Relaxed structures from a DFT study of the reaction O-GaMe2* + H2O → O-GaMe(OH)* + CH4 (co-reactant's ligand exchange; following O-H* + GaMe3 → O-GaMe2* + CH4; the grafted Ga is bonded to two O of the surface) on amorphous InGaZnO4 with 6.9 OH per nm²

They can include metastable forms and reference structures, such as a clean host or a free molecule. Learned potentials proposed many of the starting structures, and made any amorphous part.

A slab (C2Ga13H21In12O56Zn12), relaxed in r2SCAN+rVV10 with the first 49 atoms held:
116
Lattice="10.829 0 0 0.3179 10.7511 0 0 0 27.5" pbc="T T F"
H 6.159 1.301 6.038
H 9.985 6.903 6
O 6.706 1.677 6.732
H 1.831 8.44 6.737
O 10.09 6.826 6.95
O 8.868 9.608 7.05
H 6.772 5.285 7.134
O 2.513 8.651 7.381
H 3.297 10.146 7.561
Zn 3.717 7.121 7.902
Zn 6.086 3.032 8.03
O 6.423 4.947 7.963
O 2.601 5.678 8.016
In 7.698 0.346 8.124
Zn 0.766 6.134 8.088
Ga 9.493 8.29 8.071
O 3.888 10.652 8.162
O 5.386 7.717 8.442
O 4.489 2.702 9.114
O 0.259 7.92 9.051
O 1.716 3.176 9.243
Zn 1.709 9.127 9.236
Ga 4.83 9.322 9.173
O 7.258 2.042 9.269
In 2.622 1.39 9.402
H 9.552 5.044 9.396
O 10.501 5.272 9.447
O 6.345 10.305 9.376
O 8.415 7.617 9.45
In 3.377 4.463 9.578
In 6.727 6.307 9.645
O 9.246 10.389 9.787
O 0.994 0.127 9.881
O 3.435 8.629 10.243
In 5.629 1.426 10.6
O 8.09 4.944 10.619
O 4.987 5.459 10.582
Ga 10.218 0.599 10.681
O 9.913 2.411 10.734
Zn 8.079 2.971 10.749
In 10.23 7.105 10.838
In 7.68 9.351 10.783
In 0.573 3.853 10.89
O 3.678 0.929 11.12
O 2.184 5.177 11.183
Zn 4.381 7.154 11.381
O 6.287 7.765 11.385
O 6.467 2.804 11.964
Zn 2.419 8.977 11.968
O 0.567 8.501 11.885
O 6.56 0.062 11.989
O 1.54 2.308 12.072
O 10.382 5.545 12.208
Zn 5.641 4.54 12.275
Ga 8.665 4.972 12.435
O 8.759 8.319 12.448
O 9.954 0.333 12.52
Ga 2.917 1.224 12.889
O 3.312 7.32 12.918
Ga 7.115 7.532 13.069
Ga 10.277 9.331 13.084
O 8.918 3.294 13.187
In 2.303 5.426 13.249
O 7.166 5.706 13.223
O 3.074 10.116 13.329
In 10.772 2.164 13.419
In 6.48 1.261 13.614
O 4.223 4.574 13.605
O 4.44 1.73 13.925
Zn 4.108 8.634 14.151
O 6.013 8.377 14.28
O 0.966 4.027 14.359
O 1.626 1.348 14.471
O 1.197 6.606 14.752
O 10.814 9.613 14.827
Ga 4.746 3.345 14.886
O 6.628 2.898 15.031
Ga 8.41 3.323 14.983
O 7.751 10.749 15.04
H 1.761 7.247 15.237
Zn 1.892 10.307 15.185
H 5.162 5.808 15.252
O 9.755 2.105 15.437
O 9.117 4.944 15.494
O 8.469 7.883 15.465
Ga 0.204 5.228 15.585
Ga 7.103 9.135 15.582
Zn 9.235 0.303 15.719
O 2.861 8.649 15.706
O 5.134 5.208 16.01
In 1.44 2.556 16.142
Zn 10.32 8.411 16.246
O 3.546 3.073 16.323
Ga 8.52 6.361 16.494
H 5.881 5.475 16.619
H 3.228 8.639 16.597
H 3.604 3.868 16.868
O 1.363 0.632 17.009
O 10.327 6.65 17.035
O 0.834 4.305 17.087
O 6.371 8.937 17.237
O 9.925 10.014 17.35
H 0.601 0.378 17.547
O 7.07 6.121 17.535
H 5.994 9.733 17.62
H 2.739 6.598 17.74
H 6.707 7.001 17.742
H 9.223 9.924 18.001
Ga 0.503 5.628 18.452
C 2.152 6.667 18.661
H 1.929 7.72 18.853
H 9.096 4.655 19.193
H 2.772 6.304 19.482
C 10.003 4.965 19.716
H 10.393 4.1 20.256
H 9.727 5.724 20.449

A slab (C2Ga13H21In12O56Zn12), relaxed in r2SCAN+rVV10 with the first 49 atoms held:
116
Lattice="10.829 0 0 0.3179 10.7511 0 0 0 27.5" pbc="T T F"
H 6.159 1.301 6.038
H 9.985 6.903 6
O 6.706 1.677 6.732
H 1.831 8.44 6.737
O 10.09 6.826 6.95
O 8.868 9.608 7.05
H 6.772 5.285 7.134
O 2.513 8.651 7.381
H 3.297 10.146 7.561
Zn 3.717 7.121 7.902
Zn 6.086 3.032 8.03
O 6.423 4.947 7.963
O 2.601 5.678 8.016
In 7.698 0.346 8.124
Zn 0.766 6.134 8.088
Ga 9.493 8.29 8.071
O 3.888 10.652 8.162
O 5.386 7.717 8.442
O 4.489 2.702 9.114
O 0.259 7.92 9.051
O 1.716 3.176 9.243
Zn 1.709 9.127 9.236
Ga 4.83 9.322 9.173
O 7.258 2.042 9.269
In 2.622 1.39 9.402
H 9.552 5.044 9.396
O 10.501 5.272 9.447
O 6.345 10.305 9.376
O 8.415 7.617 9.45
In 3.377 4.463 9.578
In 6.727 6.307 9.645
O 9.246 10.389 9.787
O 0.994 0.127 9.881
O 3.435 8.629 10.243
In 5.629 1.426 10.6
O 8.09 4.944 10.619
O 4.987 5.459 10.582
Ga 10.218 0.599 10.681
O 9.913 2.411 10.734
Zn 8.079 2.971 10.749
In 10.23 7.105 10.838
In 7.68 9.351 10.783
In 0.573 3.853 10.89
O 3.678 0.929 11.12
O 2.184 5.177 11.183
Zn 4.381 7.154 11.381
O 6.287 7.765 11.385
O 6.467 2.804 11.964
Zn 2.419 8.977 11.968
O 0.574 8.5 11.87
O 6.562 0.063 11.969
O 1.55 2.334 12.103
O 10.388 5.535 12.201
Zn 5.647 4.552 12.273
Ga 8.675 4.965 12.438
O 8.779 8.341 12.4
O 9.99 0.34 12.524
Ga 2.897 1.202 12.88
O 3.296 7.309 12.909
Ga 7.145 7.596 13.088
Ga 10.293 9.335 13.073
O 8.912 3.279 13.176
In 2.266 5.429 13.27
O 7.206 5.748 13.26
O 3.023 10.118 13.333
In 10.783 2.171 13.45
In 6.498 1.231 13.597
O 4.278 4.649 13.678
O 4.438 1.702 13.889
O 5.964 8.504 14.216
Zn 4.056 8.623 14.158
O 0.899 4.043 14.42
O 1.652 1.36 14.507
O 1.135 6.587 14.713
Ga 4.772 3.286 14.807
O 10.767 9.54 14.839
O 6.619 2.862 15.01
Ga 8.416 3.248 14.978
H 5.471 5.795 15.047
O 7.78 10.743 15.001
H 1.659 7.276 15.173
O 8.303 7.723 15.172
Zn 1.822 10.313 15.213
O 9.74 2.043 15.428
O 9.003 4.904 15.515
Ga 7.114 9.144 15.522
Ga 10.926 5.271 15.68
O 2.809 8.666 15.686
Zn 9.259 0.255 15.783
Ga 7.641 6.108 15.818
O 5.897 5.648 15.905
In 1.509 2.628 16.137
Zn 10.132 8.227 16.138
O 3.643 3.238 16.295
H 3.093 8.53 16.595
H 3.744 4.027 16.843
O 1.354 0.692 16.995
O 0.817 4.278 17.129
O 10.495 6.622 17.055
H 3.054 6.478 17.338
O 6.783 8.894 17.305
O 9.622 9.781 17.28
H 0.789 0.494 17.748
O 8.026 6.427 17.716
H 9.051 6.522 17.652
H 6.033 9.358 17.683
H 8.783 9.694 17.748
H 7.621 7.298 17.916
C 2.609 6.576 18.334
Ga 0.823 5.748 18.389
H 2.544 7.639 18.586
H 3.294 6.118 19.051
H 9.632 4.83 19.639
C 10.55 5.333 19.947
H 10.278 6.238 20.494
H 0.255 4.676 20.636

A slab (C2Ga13H21In12O56Zn12), relaxed in r2SCAN+rVV10 with the first 49 atoms held:
116
Lattice="10.829 0 0 0.3179 10.7511 0 0 0 27.5" pbc="T T F"
H 6.159 1.301 6.038
H 9.985 6.903 6
O 6.706 1.677 6.732
H 1.831 8.44 6.737
O 10.09 6.826 6.95
O 8.868 9.608 7.05
H 6.772 5.285 7.134
O 2.513 8.651 7.381
H 3.297 10.146 7.561
Zn 3.717 7.121 7.902
Zn 6.086 3.032 8.03
O 6.423 4.947 7.963
O 2.601 5.678 8.016
In 7.698 0.346 8.124
Zn 0.766 6.134 8.088
Ga 9.493 8.29 8.071
O 3.888 10.652 8.162
O 5.386 7.717 8.442
O 4.489 2.702 9.114
O 0.259 7.92 9.051
O 1.716 3.176 9.243
Zn 1.709 9.127 9.236
Ga 4.83 9.322 9.173
O 7.258 2.042 9.269
In 2.622 1.39 9.402
H 9.552 5.044 9.396
O 10.501 5.272 9.447
O 6.345 10.305 9.376
O 8.415 7.617 9.45
In 3.377 4.463 9.578
In 6.727 6.307 9.645
O 9.246 10.389 9.787
O 0.994 0.127 9.881
O 3.435 8.629 10.243
In 5.629 1.426 10.6
O 8.09 4.944 10.619
O 4.987 5.459 10.582
Ga 10.218 0.599 10.681
O 9.913 2.411 10.734
Zn 8.079 2.971 10.749
In 10.23 7.105 10.838
In 7.68 9.351 10.783
In 0.573 3.853 10.89
O 3.678 0.929 11.12
O 2.184 5.177 11.183
Zn 4.381 7.154 11.381
O 6.287 7.765 11.385
O 6.467 2.804 11.964
Zn 2.419 8.977 11.968
O 0.563 8.502 11.89
O 6.56 0.063 11.985
O 1.538 2.306 12.072
O 10.386 5.548 12.209
Zn 5.649 4.541 12.272
Ga 8.668 4.98 12.433
O 9.957 0.33 12.522
O 8.755 8.316 12.465
Ga 2.912 1.219 12.886
O 3.311 7.324 12.917
Ga 7.102 7.537 13.069
Ga 10.274 9.329 13.094
O 8.921 3.3 13.178
In 2.315 5.43 13.249
O 7.171 5.71 13.227
O 3.067 10.117 13.325
In 10.77 2.162 13.42
In 6.476 1.25 13.62
O 4.238 4.588 13.607
O 4.436 1.732 13.918
Zn 4.097 8.638 14.163
O 6.001 8.365 14.278
O 0.981 4.027 14.354
O 1.62 1.34 14.473
O 1.219 6.608 14.768
O 10.793 9.597 14.845
Ga 4.746 3.342 14.871
O 6.627 2.91 15.026
Ga 8.41 3.335 14.969
O 7.744 10.716 15.015
Zn 1.88 10.3 15.195
H 5.225 5.851 15.266
H 1.773 7.239 15.275
O 9.741 2.107 15.43
O 9.14 4.957 15.473
Ga 0.224 5.228 15.576
O 8.398 7.891 15.612
Ga 7.022 9.152 15.63
Zn 9.205 0.306 15.71
O 2.886 8.676 15.739
O 5.14 5.255 16.023
In 1.45 2.55 16.14
O 3.543 3.112 16.308
Zn 10.275 8.437 16.3
Ga 8.547 6.334 16.537
H 3.343 8.794 16.581
H 5.872 5.469 16.653
H 3.581 3.927 16.824
O 1.338 0.638 17.012
O 0.842 4.304 17.083
O 10.343 6.652 17.06
O 6.089 9.221 17.173
O 9.901 10.058 17.372
H 0.567 0.395 17.542
O 7.144 5.998 17.632
H 6.11 8.361 17.608
H 2.641 6.695 17.984
H 9.185 9.999 18.011
H 7.369 5.431 18.377
Ga 0.432 5.567 18.471
C 2.056 6.564 18.898
H 9.191 4.167 18.953
H 1.825 7.553 19.3
C 9.799 4.843 19.562
H 2.677 6.043 19.628
H 9.166 5.637 19.966
H 10.175 4.263 20.407

A slab (C2Ga13H21In12O56Zn12), relaxed in r2SCAN+rVV10 with the first 49 atoms held:
116
Lattice="10.829 0 0 0.3179 10.7511 0 0 0 27.5" pbc="T T F"
H 6.159 1.301 6.038
H 9.985 6.903 6
O 6.706 1.677 6.732
H 1.832 8.44 6.737
O 10.09 6.826 6.95
O 8.868 9.608 7.05
H 6.772 5.285 7.134
O 2.513 8.651 7.381
H 3.297 10.146 7.561
Zn 3.717 7.121 7.902
Zn 6.086 3.032 8.03
O 6.423 4.947 7.963
O 2.601 5.678 8.016
In 7.698 0.346 8.124
Zn 0.766 6.134 8.088
Ga 9.493 8.29 8.071
O 3.888 10.652 8.162
O 5.386 7.717 8.442
O 4.489 2.702 9.114
O 0.259 7.92 9.051
O 1.716 3.176 9.243
Zn 1.709 9.127 9.236
Ga 4.83 9.322 9.173
O 7.258 2.042 9.269
In 2.622 1.39 9.402
H 9.552 5.044 9.396
O 10.501 5.272 9.447
O 8.415 7.617 9.45
O 6.345 10.305 9.376
In 3.377 4.463 9.578
In 6.727 6.307 9.645
O 9.246 10.39 9.787
O 0.994 0.127 9.881
O 3.435 8.628 10.243
In 5.629 1.426 10.6
O 8.09 4.944 10.619
O 4.987 5.459 10.582
Ga 10.218 0.599 10.681
O 9.913 2.411 10.734
Zn 8.079 2.971 10.749
In 10.23 7.105 10.838
In 7.68 9.351 10.783
In 0.573 3.853 10.89
O 3.678 0.929 11.12
O 2.184 5.177 11.183
Zn 4.381 7.154 11.381
O 6.286 7.765 11.385
O 6.467 2.804 11.964
Zn 2.419 8.978 11.968
O 0.567 8.502 11.884
O 6.561 0.062 11.989
O 1.54 2.308 12.073
O 10.382 5.545 12.208
Zn 5.641 4.54 12.276
Ga 8.666 4.972 12.435
O 8.759 8.319 12.448
O 9.954 0.333 12.519
Ga 2.917 1.224 12.89
O 3.312 7.32 12.918
Ga 7.115 7.531 13.068
Ga 10.277 9.331 13.084
O 8.919 3.294 13.186
In 2.303 5.426 13.25
O 7.167 5.705 13.222
O 3.075 10.116 13.328
In 10.772 2.164 13.421
In 6.48 1.259 13.615
O 4.223 4.573 13.604
O 4.44 1.73 13.924
Zn 4.108 8.633 14.151
O 6.012 8.378 14.276
O 0.965 4.026 14.36
O 1.627 1.348 14.473
O 1.198 6.605 14.753
O 10.814 9.613 14.826
Ga 4.747 3.345 14.886
O 6.628 2.898 15.03
Ga 8.41 3.322 14.981
O 7.749 10.749 15.045
H 1.763 7.245 15.239
Zn 1.893 10.307 15.186
H 5.16 5.81 15.255
O 9.753 2.103 15.436
O 9.117 4.942 15.496
O 8.467 7.884 15.468
Ga 0.204 5.227 15.587
Ga 7.099 9.134 15.582
Zn 9.234 0.301 15.723
O 2.863 8.648 15.707
O 5.134 5.206 16.01
In 1.442 2.556 16.144
Zn 10.322 8.407 16.243
O 3.548 3.069 16.323
Ga 8.518 6.361 16.494
H 5.88 5.475 16.621
H 3.237 8.644 16.595
H 3.609 3.861 16.872
O 1.366 0.631 17.008
O 10.326 6.648 17.034
O 0.834 4.305 17.089
O 6.337 8.933 17.224
O 9.934 10.01 17.351
H 0.606 0.375 17.548
O 7.067 6.124 17.535
H 6.001 9.74 17.621
H 6.702 7.004 17.739
H 2.741 6.598 17.758
H 9.245 9.923 18.015
Ga 0.498 5.628 18.454
C 2.146 6.665 18.674
H 1.924 7.717 18.869
H 9.124 4.569 19.169
H 2.759 6.298 19.499
C 9.987 4.968 19.707
H 10.4 4.166 20.322
H 9.634 5.756 20.373

A slab (CGa13H17In12O56Zn12), relaxed in r2SCAN+rVV10 with the first 49 atoms held:
111
Lattice="10.829 0 0 0.3179 10.7511 0 0 0 27.5" pbc="T T F"
H 6.159 1.301 6.038
H 9.985 6.903 6
O 6.706 1.677 6.732
H 1.831 8.44 6.737
O 10.09 6.826 6.95
O 8.868 9.608 7.05
H 6.772 5.285 7.134
O 2.513 8.651 7.381
H 3.297 10.146 7.561
Zn 3.717 7.121 7.902
Zn 6.086 3.032 8.03
O 6.423 4.947 7.963
O 2.601 5.678 8.016
In 7.698 0.346 8.124
Zn 0.766 6.134 8.088
Ga 9.493 8.29 8.071
O 3.888 10.652 8.162
O 5.386 7.717 8.442
O 4.489 2.702 9.114
O 0.259 7.92 9.051
O 1.716 3.176 9.243
Zn 1.709 9.127 9.236
Ga 4.83 9.322 9.173
O 7.258 2.042 9.269
In 2.622 1.39 9.402
H 9.552 5.044 9.396
O 10.501 5.272 9.447
O 6.345 10.305 9.376
O 8.415 7.617 9.45
In 3.377 4.463 9.578
In 6.727 6.307 9.645
O 9.246 10.389 9.787
O 0.994 0.127 9.881
O 3.435 8.629 10.243
In 5.629 1.426 10.6
O 8.09 4.944 10.619
O 4.987 5.459 10.582
Ga 10.218 0.599 10.681
O 9.913 2.411 10.734
Zn 8.079 2.971 10.749
In 10.23 7.105 10.838
In 7.68 9.351 10.783
In 0.573 3.853 10.89
O 3.678 0.929 11.12
O 2.184 5.177 11.183
Zn 4.381 7.154 11.381
O 6.287 7.765 11.385
O 6.467 2.804 11.964
Zn 2.419 8.977 11.968
O 0.551 8.518 11.884
O 6.56 0.059 11.979
O 1.539 2.334 12.105
O 10.395 5.538 12.197
Zn 5.669 4.562 12.292
Ga 8.677 4.987 12.432
O 9.966 0.331 12.53
O 8.748 8.315 12.495
Ga 2.888 1.197 12.884
O 3.329 7.335 12.911
Ga 7.083 7.541 13.053
Ga 10.282 9.329 13.122
O 8.911 3.3 13.168
O 7.174 5.717 13.207
In 2.338 5.435 13.256
O 3.033 10.121 13.325
In 10.757 2.169 13.434
In 6.524 1.242 13.608
O 4.294 4.638 13.694
O 4.442 1.677 13.897
Zn 4.085 8.648 14.181
O 6.004 8.346 14.279
O 0.972 4.072 14.436
O 1.607 1.358 14.504
O 1.19 6.655 14.606
Ga 4.739 3.26 14.809
O 10.721 9.57 14.899
O 6.619 2.896 15.011
Ga 8.403 3.399 14.964
O 7.751 10.699 15.017
H 1.686 7.31 15.134
Zn 1.831 10.324 15.253
O 9.705 2.137 15.428
O 9.067 5.089 15.37
Ga 0.161 5.377 15.568
H 5.781 5.978 15.573
Zn 9.203 0.322 15.722
O 2.87 8.722 15.732
Ga 6.907 9.199 15.665
In 1.371 2.636 16.138
O 8.195 7.923 16.067
O 3.555 3.231 16.274
O 6.202 5.595 16.354
Ga 7.93 6.148 16.413
Zn 10.107 8.432 16.42
H 3.398 8.834 16.534
H 3.716 3.968 16.875
O 5.62 9.514 16.905
O 1.331 0.73 17.044
O 10.701 6.734 16.954
O 0.525 4.261 17.132
H 5.499 10.456 17.059
O 9.886 10.132 17.42
H 0.572 0.487 17.59
O 8.589 5.539 18.101
H 9.181 10.114 18.072
Ga 10.565 5.492 18.305
H 7.963 5.119 18.695
C 0.194 5.536 20.183
H 1.27 5.647 20.306
H 10.718 4.607 20.666
H 10.525 6.368 20.679

A slab (CGa13H17In12O56Zn12), relaxed in r2SCAN+rVV10 with the first 49 atoms held:
111
Lattice="10.829 0 0 0.3179 10.7511 0 0 0 27.5" pbc="T T F"
H 6.159 1.301 6.038
H 9.985 6.903 6
O 6.706 1.677 6.732
H 1.831 8.44 6.737
O 10.09 6.826 6.95
O 8.868 9.608 7.05
H 6.772 5.285 7.134
O 2.513 8.651 7.381
H 3.297 10.146 7.561
Zn 3.717 7.121 7.902
Zn 6.086 3.032 8.03
O 6.423 4.947 7.963
O 2.601 5.678 8.016
In 7.698 0.346 8.124
Zn 0.766 6.134 8.088
Ga 9.493 8.29 8.071
O 3.888 10.652 8.162
O 5.386 7.717 8.442
O 4.489 2.702 9.114
O 0.259 7.92 9.051
O 1.716 3.176 9.243
Zn 1.709 9.127 9.236
Ga 4.83 9.322 9.173
O 7.258 2.042 9.269
In 2.622 1.39 9.402
H 9.552 5.044 9.396
O 10.501 5.272 9.447
O 6.345 10.305 9.376
O 8.415 7.617 9.45
In 3.377 4.463 9.578
In 6.727 6.307 9.645
O 9.246 10.389 9.787
O 0.994 0.127 9.881
O 3.435 8.629 10.243
In 5.629 1.426 10.6
O 8.09 4.944 10.619
O 4.987 5.459 10.582
Ga 10.218 0.599 10.681
O 9.913 2.411 10.734
Zn 8.079 2.971 10.749
In 10.23 7.105 10.838
In 7.68 9.351 10.783
In 0.573 3.853 10.89
O 3.678 0.929 11.12
O 2.184 5.177 11.183
Zn 4.381 7.154 11.381
O 6.287 7.765 11.385
O 6.467 2.804 11.964
Zn 2.419 8.977 11.968
O 0.55 8.519 11.883
O 6.561 0.059 11.979
O 1.538 2.333 12.105
O 10.395 5.538 12.197
Zn 5.669 4.562 12.293
Ga 8.678 4.987 12.431
O 9.964 0.331 12.529
O 8.748 8.315 12.495
Ga 2.888 1.197 12.883
O 3.329 7.336 12.911
Ga 7.082 7.54 13.053
Ga 10.281 9.329 13.122
O 8.912 3.301 13.169
O 7.174 5.716 13.206
In 2.338 5.436 13.256
O 3.034 10.121 13.325
In 10.756 2.167 13.434
In 6.523 1.241 13.609
O 4.294 4.637 13.694
O 4.441 1.679 13.895
Zn 4.083 8.648 14.183
O 6.003 8.343 14.281
O 0.975 4.072 14.436
O 1.606 1.358 14.503
O 1.187 6.657 14.602
Ga 4.74 3.26 14.809
O 10.719 9.572 14.898
O 6.619 2.896 15.011
Ga 8.402 3.4 14.964
O 7.746 10.699 15.021
H 1.683 7.311 15.131
Zn 1.83 10.326 15.255
O 9.704 2.138 15.428
O 9.067 5.09 15.372
Ga 0.161 5.377 15.565
H 5.778 5.991 15.597
Zn 9.2 0.323 15.722
O 2.865 8.721 15.732
Ga 6.903 9.198 15.667
In 1.375 2.638 16.136
O 8.193 7.925 16.074
O 3.558 3.224 16.275
O 6.208 5.593 16.365
Ga 7.935 6.149 16.421
Zn 10.106 8.436 16.419
H 3.391 8.833 16.535
H 3.729 3.947 16.891
O 10.7 6.737 16.95
O 5.607 9.51 16.899
O 1.334 0.732 17.044
O 0.529 4.264 17.13
H 5.491 10.451 17.062
O 9.89 10.136 17.421
H 0.573 0.49 17.589
O 8.6 5.538 18.106
H 9.188 10.12 18.076
Ga 10.574 5.497 18.304
H 7.973 5.127 18.707
C 0.231 5.553 20.174
H 1.274 5.852 20.278
H 10.941 4.567 20.625
H 10.436 6.265 20.713

A slab (CGa13H17In12O56Zn12), relaxed in r2SCAN+rVV10 with the first 49 atoms held:
111
Lattice="10.829 0 0 0.3179 10.7511 0 0 0 27.5" pbc="T T F"
H 6.159 1.301 6.038
H 9.985 6.903 6
O 6.706 1.677 6.732
H 1.831 8.44 6.737
O 10.09 6.826 6.95
O 8.868 9.608 7.05
H 6.772 5.285 7.134
O 2.513 8.651 7.381
H 3.297 10.146 7.561
Zn 3.717 7.121 7.902
Zn 6.086 3.032 8.03
O 6.423 4.947 7.963
O 2.601 5.678 8.016
In 7.698 0.346 8.124
Zn 0.766 6.134 8.088
Ga 9.493 8.29 8.071
O 3.888 10.652 8.162
O 5.386 7.717 8.442
O 4.489 2.702 9.114
O 0.259 7.92 9.051
O 1.716 3.176 9.243
Zn 1.709 9.127 9.236
Ga 4.83 9.322 9.173
O 7.258 2.042 9.269
In 2.622 1.39 9.402
H 9.552 5.044 9.396
O 10.501 5.272 9.447
O 6.345 10.305 9.376
O 8.415 7.617 9.45
In 3.377 4.463 9.578
In 6.727 6.307 9.645
O 9.246 10.389 9.787
O 0.994 0.127 9.881
O 3.435 8.629 10.243
In 5.629 1.426 10.6
O 8.09 4.944 10.619
O 4.987 5.459 10.582
Ga 10.218 0.599 10.681
O 9.913 2.411 10.734
Zn 8.079 2.971 10.749
In 10.23 7.105 10.838
In 7.68 9.351 10.783
In 0.573 3.853 10.89
O 3.678 0.929 11.12
O 2.184 5.177 11.183
Zn 4.381 7.154 11.381
O 6.287 7.765 11.385
O 6.467 2.804 11.964
Zn 2.419 8.977 11.968
O 0.548 8.522 11.881
O 6.586 0.076 11.978
O 1.535 2.326 12.101
O 10.394 5.536 12.195
Zn 5.674 4.569 12.288
Ga 8.674 4.994 12.426
O 9.964 0.337 12.531
O 8.748 8.313 12.498
Ga 2.88 1.183 12.875
O 3.335 7.341 12.913
Ga 7.075 7.54 13.063
Ga 10.279 9.333 13.12
O 8.909 3.312 13.181
In 2.322 5.45 13.246
O 7.172 5.715 13.205
O 3.019 10.118 13.331
In 10.758 2.173 13.438
In 6.544 1.258 13.614
O 4.246 4.588 13.628
O 4.451 1.631 13.893
Zn 4.094 8.642 14.193
O 6.024 8.417 14.255
O 0.958 4.079 14.434
O 1.614 1.373 14.508
O 1.169 6.673 14.57
Ga 4.67 3.231 14.755
O 10.712 9.592 14.896
O 6.591 2.992 15.026
Ga 8.414 3.427 14.973
H 1.669 7.323 15.102
O 7.74 10.737 15.055
Zn 1.834 10.332 15.25
O 9.705 2.157 15.439
O 9.073 5.105 15.435
Ga 0.171 5.395 15.569
Zn 9.204 0.341 15.737
O 2.857 8.722 15.724
Ga 6.904 9.209 15.683
In 1.36 2.648 16.144
O 8.188 7.941 16.144
H 6.332 4.663 16.219
O 3.547 3.241 16.26
Zn 10.117 8.466 16.427
H 3.372 8.813 16.537
Ga 8.023 6.171 16.571
O 6.356 5.488 16.72
H 3.684 4.018 16.816
O 10.766 6.783 16.93
O 5.599 9.526 16.904
O 1.323 0.741 17.04
O 0.589 4.306 17.137
H 5.48 10.467 17.061
O 9.899 10.161 17.435
H 0.572 0.494 17.597
H 9.19 10.133 18.082
Ga 10.752 5.589 18.335
O 8.793 5.675 18.267
H 8.192 5.139 18.794
C 0.591 5.709 20.144
H 1.675 5.812 20.137
H 0.334 4.809 20.703
H 10.987 6.57 20.652

A slab (CGa13H17In12O56Zn12), relaxed in r2SCAN+rVV10 with the first 49 atoms held:
111
Lattice="10.829 0 0 0.3179 10.7511 0 0 0 27.5" pbc="T T F"
H 6.159 1.301 6.038
H 9.985 6.903 6
O 6.706 1.677 6.732
H 1.832 8.44 6.737
O 10.09 6.826 6.95
O 8.868 9.608 7.05
H 6.772 5.285 7.134
O 2.513 8.651 7.381
H 3.297 10.146 7.561
Zn 3.717 7.121 7.902
Zn 6.086 3.032 8.03
O 6.423 4.947 7.963
O 2.601 5.678 8.016
In 7.698 0.346 8.124
Zn 0.766 6.134 8.088
Ga 9.493 8.29 8.071
O 3.888 10.652 8.162
O 5.386 7.717 8.442
O 4.489 2.702 9.114
O 0.259 7.92 9.051
O 1.716 3.176 9.243
Zn 1.709 9.127 9.236
Ga 4.83 9.322 9.173
O 7.258 2.042 9.269
In 2.622 1.39 9.402
H 9.552 5.044 9.396
O 10.501 5.272 9.447
O 8.415 7.617 9.45
O 6.345 10.305 9.376
In 3.377 4.463 9.578
In 6.727 6.307 9.645
O 9.246 10.39 9.787
O 0.994 0.127 9.881
O 3.435 8.628 10.243
In 5.629 1.426 10.6
O 8.09 4.944 10.619
O 4.987 5.459 10.582
Ga 10.218 0.599 10.681
O 9.913 2.411 10.734
Zn 8.079 2.971 10.749
In 10.23 7.105 10.838
In 7.68 9.351 10.783
In 0.573 3.853 10.89
O 3.678 0.929 11.12
O 2.184 5.177 11.183
Zn 4.381 7.154 11.381
O 6.286 7.765 11.385
O 6.467 2.804 11.964
Zn 2.419 8.978 11.968
O 0.551 8.518 11.883
O 6.561 0.059 11.979
O 1.54 2.334 12.105
O 10.395 5.538 12.196
Zn 5.669 4.562 12.292
Ga 8.678 4.987 12.431
O 9.966 0.331 12.53
O 8.748 8.315 12.494
Ga 2.888 1.197 12.884
O 3.329 7.336 12.911
Ga 7.082 7.54 13.053
Ga 10.282 9.329 13.122
O 8.912 3.301 13.168
O 7.174 5.716 13.206
In 2.338 5.436 13.256
O 3.034 10.121 13.326
In 10.757 2.169 13.435
In 6.524 1.242 13.608
O 4.294 4.638 13.694
O 4.442 1.677 13.897
Zn 4.084 8.648 14.182
O 6.004 8.344 14.28
O 0.972 4.072 14.435
O 1.607 1.359 14.504
O 1.188 6.655 14.603
Ga 4.74 3.26 14.809
O 10.721 9.571 14.898
O 6.619 2.897 15.01
Ga 8.402 3.399 14.964
O 7.75 10.699 15.018
H 1.684 7.311 15.131
Zn 1.83 10.324 15.253
O 9.705 2.138 15.428
O 9.067 5.09 15.37
Ga 0.161 5.377 15.566
H 5.781 5.985 15.582
Zn 9.202 0.323 15.723
O 2.864 8.719 15.73
Ga 6.906 9.199 15.666
In 1.372 2.637 16.138
O 8.195 7.924 16.07
O 3.555 3.232 16.273
O 6.206 5.593 16.357
Ga 7.932 6.148 16.417
Zn 10.107 8.433 16.419
H 3.388 8.826 16.535
H 3.718 3.967 16.876
O 5.613 9.514 16.9
O 1.333 0.73 17.043
O 10.701 6.735 16.951
O 0.528 4.263 17.132
H 5.494 10.455 17.057
O 9.887 10.133 17.42
H 0.576 0.488 17.593
O 8.595 5.54 18.104
H 9.183 10.115 18.073
Ga 10.57 5.495 18.305
H 7.97 5.118 18.699
C 0.214 5.551 20.178
H 1.282 5.734 20.289
H 10.808 4.599 20.656
H 10.497 6.343 20.688
